Relaxed structures from a DFT study of these cases, among others:
- the reaction AlCl2* + F* + HCl(g) → AlCl3* + HF(g) at a top Al atom (originally bonded to 3 F and 3 O) on fluorinated α-Al2O3(0001), with 10.2 F per nm²
- the reaction AlCl3* → Al vacancy + AlCl3(g) at a top Al atom (originally bonded to 3 F and 3 O) on fluorinated α-Al2O3(0001), with 10.2 F per nm²
- the reaction Al* + 3 F* → Al vacancy + AlF3(g) at a top Al atom (originally bonded to 3 F and 3 O) on fluorinated α-Al2O3(0001), with 10.2 F per nm²
- the reaction Al* + 3 F* + 3 HCl(g) → Al vacancy + AlCl3(g) + 3 HF(g) at a top Al atom (originally bonded to 3 F and 3 O) on fluorinated α-Al2O3(0001), with 10.2 F per nm²
- gaseous AlCl3
- the reaction AlCl2* + F* + SiCl4(g) → AlCl3* + SiFCl3(g) at a top Al atom (originally bonded to 3 F and 3 O) on fluorinated α-Al2O3(0001), with 10.2 F per nm²
- the reaction Al* + 3 F* + 3 SiCl4(g) → Al vacancy + AlCl3(g) + 3 SiFCl3(g) at a top Al atom (originally bonded to 3 F and 3 O) on fluorinated α-Al2O3(0001), with 10.2 F per nm²
- a top Al atom (originally bonded to 3 F and 3 O) carrying 2 Cl (the surface has 2 F fewer) on fluorinated α-Al2O3(0001), with 10.2 F per nm²

They can include metastable forms and reference structures, such as a clean host or a free molecule. Learned potentials proposed many of the starting structures, and made any amorphous part.

A slab (Al56Cl3F25O70), relaxed in r2SCAN+rVV10 with the first 42 atoms held:
154
Lattice="12.5758 0 0 -6.2879 10.891 0 0 0 30" pbc="T T F"
F 8.126 1.446 6.001
F 3.639 3.002 6.001
F -0.848 4.56 6
F 7.23 6.113 6.001
F 2.74 7.672 6
F -1.755 9.225 6
F 6.331 10.783 6
Al 0.031 0.167 7.603
Al 8.114 1.724 7.604
Al 3.624 3.28 7.603
Al -0.867 4.836 7.604
Al 7.217 6.391 7.604
Al 2.726 7.947 7.604
Al -1.766 9.503 7.603
F 8.436 0.029 8.319
F 3.944 1.584 8.319
F -0.547 3.14 8.318
F 7.538 4.697 8.318
F 3.046 6.253 8.318
F -1.445 7.808 8.318
F 6.639 9.364 8.318
O 11.106 0.622 8.385
O 1.325 1.072 8.357
O 6.614 2.178 8.385
O 9.409 2.628 8.357
O 2.123 3.734 8.385
O 4.918 4.184 8.357
O -2.368 5.29 8.385
O 0.427 5.74 8.357
O 5.716 6.846 8.385
O -4.065 7.295 8.357
O 1.225 8.402 8.385
O 4.02 8.852 8.357
O -3.267 9.957 8.384
O -0.472 10.407 8.357
Al 5.508 1.033 9.221
Al 1.017 2.589 9.221
Al 9.102 4.145 9.221
Al 4.61 5.701 9.221
Al 0.118 7.257 9.221
Al -4.372 8.813 9.221
Al 3.712 10.369 9.221
Al 2.669 0.476 9.544
Al 10.75 2.029 9.537
Al 6.246 3.58 9.549
Al 1.769 5.134 9.546
Al -2.728 6.694 9.537
Al 5.359 8.247 9.539
Al 0.868 9.807 9.538
O 4.299 0.107 10.471
O 6.818 0.517 10.488
O 9.611 0.906 10.472
O -0.207 1.672 10.461
O 2.323 2.084 10.49
O 5.121 2.45 10.481
O 7.878 3.229 10.464
O 10.409 3.648 10.489
O 0.627 4.012 10.475
O 3.386 4.779 10.465
O 5.92 5.194 10.476
O 8.714 5.571 10.477
O -1.111 6.336 10.466
O 1.421 6.754 10.484
O 4.221 7.124 10.464
O 6.991 7.887 10.464
O -3.063 8.302 10.486
O -0.267 8.685 10.472
O 2.496 9.442 10.466
O 5.019 9.863 10.481
O -4.751 10.237 10.462
Al 0.03 0.016 11.279
Al 8.08 1.572 11.288
Al 3.603 3.122 11.341
Al -0.88 4.684 11.292
Al 7.186 6.23 11.297
Al 2.715 7.777 11.297
Al -1.783 9.351 11.286
Al 0.904 2.6 11.837
Al 8.946 4.175 11.812
Al 4.46 5.688 11.823
Al 0.001 7.252 11.809
Al -4.486 8.802 11.816
Al 3.592 10.35 11.794
Al 5.369 1.047 11.857
O 11.182 0.495 12.613
O 1.073 0.954 12.643
O 6.697 2.039 12.649
O 9.189 2.525 12.615
O 4.698 4.057 12.619
O 0.191 5.608 12.615
O 5.765 6.735 12.607
O -1.498 7.924 12.646
O 1.285 8.301 12.624
O 3.799 8.704 12.639
O 6.57 9.467 12.608
O -3.188 9.849 12.61
O 8.396 0.142 12.657
O 3.854 1.668 12.67
O -0.637 3.224 12.672
O 2.189 3.608 12.652
O 7.452 4.807 12.68
O -2.335 5.147 12.701
O 2.954 6.36 12.661
O 8.311 7.14 12.651
O -0.671 10.284 12.704
Al 10.758 2.066 13.423
Al 5.44 8.335 13.544
Al 0.962 9.889 13.532
Al 2.667 0.544 13.585
Al 6.25 3.657 13.634
Al -2.635 6.817 13.578
Al 1.819 5.201 13.651
Al 8.055 1.592 13.898
Al -0.924 4.68 13.898
Al 7.068 6.249 13.882
Al 2.6 7.779 13.893
Al -1.877 9.337 13.878
Al 6.234 10.838 13.884
Al 3.503 3.087 13.975
F 7.006 0.395 14.709
F 5.087 2.731 14.72
O 7.664 3.098 14.744
F 0.592 4.287 14.712
O 1.473 6.694 14.742
O 6.785 7.785 14.705
O -3.005 8.232 14.714
O 5.058 9.724 14.681
F -2.24 10.81 14.726
O 9.657 1.175 14.819
O 2.441 1.933 14.791
O 10.545 3.48 14.848
O 3.194 4.656 14.774
O 5.993 5.138 14.761
O -1.33 6.191 14.772
F 4.151 7.243 14.81
F -0.33 8.83 14.819
O 2.282 9.324 14.772
O -4.824 10.496 14.841
F 8.637 5.679 14.939
O -0.394 1.403 14.966
Al 3.58 10.336 15.328
Al 8.922 4.014 15.431
Al 4.478 5.548 15.522
Al -0.032 7.107 15.515
Al -4.533 8.789 15.457
Al 1.264 1.296 15.893
Al 10.928 2.089 16.115
F 4.467 5.816 17.136
F -0.063 7.334 17.132
F -4.539 8.607 17.087
F 1.728 0.613 17.318
Cl -0.01 2.896 17.332
Cl 10.385 0.132 17.37
Cl 9.26 3.386 17.449

A slab (Al56Cl3F25O70), relaxed in r2SCAN+rVV10 with the first 42 atoms held:
154
Lattice="12.5758 0 0 -6.2879 10.891 0 0 0 30" pbc="T T F"
F 8.126 1.446 6.001
F 3.639 3.002 6.001
F -0.848 4.56 6
F 7.23 6.113 6.001
F 2.74 7.672 6
F -1.755 9.225 6
F 6.331 10.783 6
Al 0.031 0.167 7.603
Al 8.114 1.724 7.604
Al 3.624 3.28 7.603
Al -0.867 4.836 7.604
Al 7.217 6.391 7.604
Al 2.726 7.947 7.604
Al -1.766 9.503 7.603
F 8.436 0.029 8.319
F 3.944 1.584 8.319
F -0.547 3.14 8.318
F 7.538 4.697 8.318
F 3.046 6.253 8.318
F -1.445 7.808 8.318
F 6.639 9.364 8.318
O 11.106 0.622 8.385
O 1.325 1.072 8.357
O 6.614 2.178 8.385
O 9.409 2.628 8.357
O 2.123 3.734 8.385
O 4.918 4.184 8.357
O -2.368 5.29 8.385
O 0.427 5.74 8.357
O 5.716 6.846 8.385
O -4.065 7.295 8.357
O 1.225 8.402 8.385
O 4.02 8.852 8.357
O -3.267 9.957 8.384
O -0.472 10.407 8.357
Al 5.508 1.033 9.221
Al 1.017 2.589 9.221
Al 9.102 4.145 9.221
Al 4.61 5.701 9.221
Al 0.118 7.257 9.221
Al -4.372 8.813 9.221
Al 3.712 10.369 9.221
Al 2.674 0.478 9.538
Al 10.746 2.032 9.537
Al 6.252 3.582 9.55
Al -2.727 6.693 9.539
Al 5.358 8.244 9.535
Al 0.867 9.807 9.54
Al 1.764 5.133 9.551
O 4.3 0.108 10.471
O 6.818 0.521 10.499
O 9.611 0.904 10.471
O -0.204 1.674 10.461
O 2.325 2.084 10.49
O 5.128 2.452 10.48
O 7.882 3.223 10.468
O 10.411 3.641 10.491
O 0.622 4.011 10.486
O 3.384 4.776 10.466
O 5.916 5.196 10.472
O 8.716 5.57 10.472
O -1.109 6.338 10.471
O 1.418 6.75 10.484
O 4.219 7.122 10.462
O 6.989 7.891 10.455
O -3.062 8.31 10.483
O -0.268 8.686 10.473
O 2.493 9.442 10.463
O 5.019 9.859 10.476
O -4.75 10.243 10.46
Al 0.026 0.017 11.252
Al 8.089 1.573 11.308
Al 3.609 3.124 11.327
Al -0.895 4.688 11.323
Al 7.189 6.229 11.294
Al 2.709 7.772 11.29
Al -1.777 9.351 11.286
Al 0.896 2.613 11.834
Al 8.948 4.175 11.824
Al 4.464 5.687 11.826
Al -0.012 7.24 11.821
Al -4.484 8.799 11.801
Al 3.583 10.346 11.789
Al 5.394 1.053 11.853
O 11.18 0.498 12.587
O 9.195 2.525 12.635
O 4.7 4.055 12.624
O 7.437 4.805 12.647
O 0.195 5.599 12.639
O 5.769 6.739 12.605
O 8.304 7.16 12.622
O 1.275 8.296 12.618
O 3.793 8.698 12.627
O 6.58 9.467 12.605
O -3.199 9.856 12.615
O 8.399 0.144 12.662
O 1.08 0.958 12.65
O 3.874 1.676 12.656
O 6.71 2.047 12.673
O -0.64 3.222 12.698
O 2.188 3.602 12.661
O -2.304 5.14 12.674
O 2.951 6.351 12.658
O -1.517 7.921 12.658
O -0.677 10.287 12.706
Al 10.756 2.067 13.43
Al 2.705 0.56 13.531
Al 5.437 8.318 13.53
Al 0.962 9.893 13.526
Al -2.667 6.791 13.606
Al 6.293 3.671 13.662
Al 1.803 5.192 13.659
Al 6.201 10.823 13.825
Al 8.063 1.623 13.943
Al 3.55 3.123 13.945
Al 7.1 6.251 13.881
Al 2.589 7.76 13.877
Al -1.882 9.324 13.879
Al -0.968 4.663 13.955
O 5.056 9.72 14.633
F 7.011 0.395 14.715
F 5.105 2.739 14.726
O 5.995 5.156 14.745
F 8.72 5.707 14.651
O 1.475 6.681 14.746
O 6.793 7.795 14.716
O -3.029 8.255 14.734
F -2.262 10.809 14.721
O 9.653 1.12 14.837
O 2.498 1.945 14.776
O 7.709 3.127 14.801
F 0.573 4.259 14.759
O 3.198 4.661 14.778
O -1.322 6.21 14.783
F 4.156 7.252 14.796
F -0.34 8.839 14.823
O 2.258 9.293 14.758
O -0.46 1.465 14.865
O -4.881 10.573 14.906
O 10.503 3.507 14.973
Al 3.568 10.265 15.317
Al 4.49 5.558 15.522
Al -0.023 7.121 15.515
Al -4.551 8.808 15.466
Al 1.173 1.365 15.655
Al 8.813 4.116 15.733
Al 10.823 1.99 16.08
F 8.188 5.133 16.89
F 4.423 5.849 17.13
F -0.022 7.372 17.13
F -4.567 9.019 17.1
Cl 4.193 10.708 17.336
Cl 0.401 2.154 17.494
Cl 9.552 2.854 17.607

A slab (Al56Cl3F25O70), relaxed in r2SCAN+rVV10 with the first 42 atoms held:
154
Lattice="12.5758 0 0 -6.2879 10.891 0 0 0 30" pbc="T T F"
F 8.126 1.446 6.001
F 3.639 3.002 6.001
F -0.848 4.56 6
F 7.23 6.113 6.001
F 2.74 7.672 6
F -1.755 9.225 6
F 6.331 10.783 6
Al 0.031 0.167 7.603
Al 8.114 1.724 7.604
Al 3.624 3.28 7.603
Al -0.867 4.836 7.604
Al 7.217 6.391 7.604
Al 2.726 7.947 7.604
Al -1.766 9.503 7.603
F 8.436 0.029 8.319
F 3.944 1.584 8.319
F -0.547 3.14 8.318
F 7.538 4.697 8.318
F 3.046 6.253 8.318
F -1.445 7.808 8.318
F 6.639 9.364 8.318
O 11.106 0.622 8.385
O 1.325 1.072 8.357
O 6.614 2.178 8.385
O 9.409 2.628 8.357
O 2.123 3.734 8.385
O 4.918 4.184 8.357
O -2.368 5.29 8.385
O 0.427 5.74 8.357
O 5.716 6.846 8.385
O -4.065 7.295 8.357
O 1.225 8.402 8.385
O 4.02 8.852 8.357
O -3.267 9.957 8.384
O -0.472 10.407 8.357
Al 5.508 1.033 9.221
Al 1.017 2.589 9.221
Al 9.102 4.145 9.221
Al 4.61 5.701 9.221
Al 0.118 7.257 9.221
Al -4.372 8.813 9.221
Al 3.712 10.369 9.221
Al 2.667 0.471 9.541
Al 10.749 2.029 9.539
Al 6.255 3.581 9.545
Al -2.723 6.697 9.534
Al 5.357 8.248 9.538
Al 0.868 9.807 9.543
Al 1.757 5.134 9.552
O 6.986 7.892 10.447
O 4.297 0.116 10.482
O 6.814 0.525 10.498
O 9.613 0.905 10.471
O -0.206 1.67 10.464
O 2.328 2.076 10.489
O 5.122 2.453 10.486
O 7.88 3.218 10.466
O 10.411 3.643 10.492
O 0.614 4.008 10.479
O 3.389 4.77 10.477
O 5.911 5.187 10.483
O 8.721 5.569 10.457
O -1.106 6.342 10.462
O 1.424 6.751 10.481
O 4.218 7.117 10.464
O -3.061 8.31 10.478
O -0.267 8.688 10.474
O 2.493 9.445 10.464
O 5.016 9.861 10.479
O -4.752 10.241 10.459
Al 0.025 0.009 11.284
Al 8.096 1.564 11.301
Al 3.601 3.113 11.296
Al -0.891 4.7 11.326
Al 7.2 6.244 11.279
Al 2.709 7.778 11.294
Al -1.783 9.346 11.296
Al 0.853 2.594 11.834
Al 8.987 4.169 11.799
Al 4.461 5.688 11.83
Al -0.013 7.253 11.819
Al -4.481 8.81 11.81
Al 3.591 10.351 11.802
Al 5.37 1.036 11.86
O 11.181 0.501 12.605
O 1.081 0.962 12.647
O 9.179 2.524 12.636
O 2.145 3.626 12.615
O 7.469 4.824 12.594
O 0.194 5.614 12.622
O 5.768 6.723 12.603
O 8.301 7.162 12.609
O 1.283 8.296 12.622
O 3.796 8.691 12.624
O 6.576 9.471 12.594
O -3.187 9.858 12.612
O 8.383 0.149 12.654
O 3.874 1.683 12.735
O 6.67 2.05 12.679
O -0.659 3.217 12.71
O 4.695 4.004 12.667
O -2.298 5.148 12.659
O 2.954 6.345 12.666
O -1.514 7.921 12.651
O -0.673 10.285 12.705
Al 10.745 2.054 13.483
Al 6.377 3.719 13.487
Al 5.454 8.329 13.524
Al 0.963 9.887 13.539
Al 2.656 0.516 13.617
Al 1.765 5.236 13.646
Al -2.668 6.792 13.606
Al 8.068 1.602 13.944
Al 3.338 3.116 13.867
Al 7.1 6.25 13.884
Al 2.606 7.78 13.891
Al -1.883 9.319 13.885
Al 6.225 10.842 13.883
Al -0.993 4.651 13.965
F 8.706 5.681 14.614
O 5.06 9.705 14.631
F 6.991 0.397 14.712
F 0.579 4.29 14.716
O 5.967 5.072 14.684
O 6.78 7.77 14.704
O -3.024 8.239 14.72
F -2.234 10.806 14.732
O 9.654 1.125 14.824
O 2.459 1.938 14.805
O 7.605 3.109 14.757
O 3.203 4.618 14.767
O -1.318 6.209 14.773
O 1.485 6.695 14.752
F 4.154 7.223 14.801
F -0.326 8.834 14.812
O 2.282 9.318 14.762
O -4.835 10.503 14.842
O -0.418 1.418 14.948
O 10.453 3.508 14.949
Al 3.602 10.29 15.35
Al 4.49 5.542 15.499
Al -0.026 7.113 15.525
Al -4.55 8.784 15.479
Al 8.737 4.063 15.738
Al 1.25 1.321 15.924
Al 10.881 2.065 16.142
F 8.106 5.147 16.826
F 4.45 5.779 17.111
F -0.029 7.372 17.135
F -4.599 8.7 17.11
F 1.882 0.641 17.283
Cl 0.032 2.829 17.326
Cl 4.304 10.734 17.345
Cl 9.235 2.697 17.49
